Relaxed surfaces of Rb2KGdI6 (C2)

Miller indices refer to the conventional cell with roughly a = 9.0 Å, b = 15.2 Å, c = 8.6 Å, beta = 111.0°. A slab's termination, or an adsorbate's site, needn't be the most stable one. Unless it was free, the lattice is the bulk crystal's, which may come from another functional.

A (001) slab (4 Gd, 24 I, 4 K and 8 Rb atoms, net moment 28 μB), relaxed in r2SCAN+rVV10 with the first 14 atoms held:
40
Lattice="8.6197 0 0 -0.5053 15.2103 0 0 0 30.7217" pbc="T T F"
I 2.238 5.019 13.441
I 6.295 12.624 13.441
I 7.19 2.814 13.49
I 7.094 7.141 13.454
I 2.627 10.42 13.49
I 2.531 14.747 13.454
K 5.882 0.123 15.361
K 1.32 7.728 15.361
I 0.252 0.01 17.232
I 4.31 7.615 17.232
I 3.924 2.208 17.281
I 8.082 5.494 17.268
I 7.981 9.814 17.281
I 3.52 13.099 17.268
K 2.906 5.139 8.077
I 0.996 2.935 9.791
I 5.071 10.489 9.811
I 1.355 12.606 9.808
I 5.819 5.037 9.864
I 0.931 7.198 9.88
I 4.966 14.861 9.88
Rb 8.108 15.105 11.549
Rb 8.157 10.156 11.606
Gd 3.801 12.621 11.585
Rb 4.09 2.41 11.707
Gd 8.341 5.008 11.718
Rb 4.052 7.691 11.735
Rb 7.083 2.598 18.958
Rb 2.543 5.082 18.984
Gd 2.22 15.184 19.038
Gd 6.808 7.632 19.09
Rb 2.45 10.179 19.216
Rb 6.624 12.602 19.157
I 5.274 0.099 20.845
I 1.47 2.172 20.904
I 5.606 5.312 20.864
I 0.648 7.517 20.852
I 5.55 9.654 20.938
I 1.099 13.11 20.905
K 4.281 2.768 22.659

A (11-2) slab (3 Gd, 18 I, 3 K and 6 Rb atoms, net moment 21 μB), relaxed in r2SCAN+rVV10 with the first 10 atoms held:
30
Lattice="8.6197 0 0 -1.0525 14.6296 0 0 0 28.8563" pbc="T T F"
I 4.824 4.938 12.889
Rb 3.009 8.07 13.12
I 1.985 11.482 13.201
K 0.127 14.374 13.714
I -0.128 3.013 13.964
Gd 7.334 5.833 14.434
I 6.143 8.642 14.854
I 4.025 0.204 15.655
Rb 2.951 3.642 15.721
I 1.195 6.772 16.01
I 4.179 13.104 7.741
Rb 7.46 13.911 8.777
I 0.745 10.935 9.089
K 5.76 6.337 9.918
I 4.535 9.469 10.169
Gd 3.122 12.311 10.439
I 2.745 0.361 10.693
I -0.057 6.78 11.751
I 5.642 13.434 11.873
Rb 7.458 10.346 12.057
I -0.709 12.934 16.784
Rb 7.08 1.461 17.029
I 6.008 5.045 17.063
K 4.075 7.993 17.585
I 3.334 11.264 17.806
Gd 1.792 13.936 18.386
I 1.535 2.056 18.653
I 5.204 0.528 19.866
Rb 6.101 12.256 19.888
I 0.783 12.759 20.938
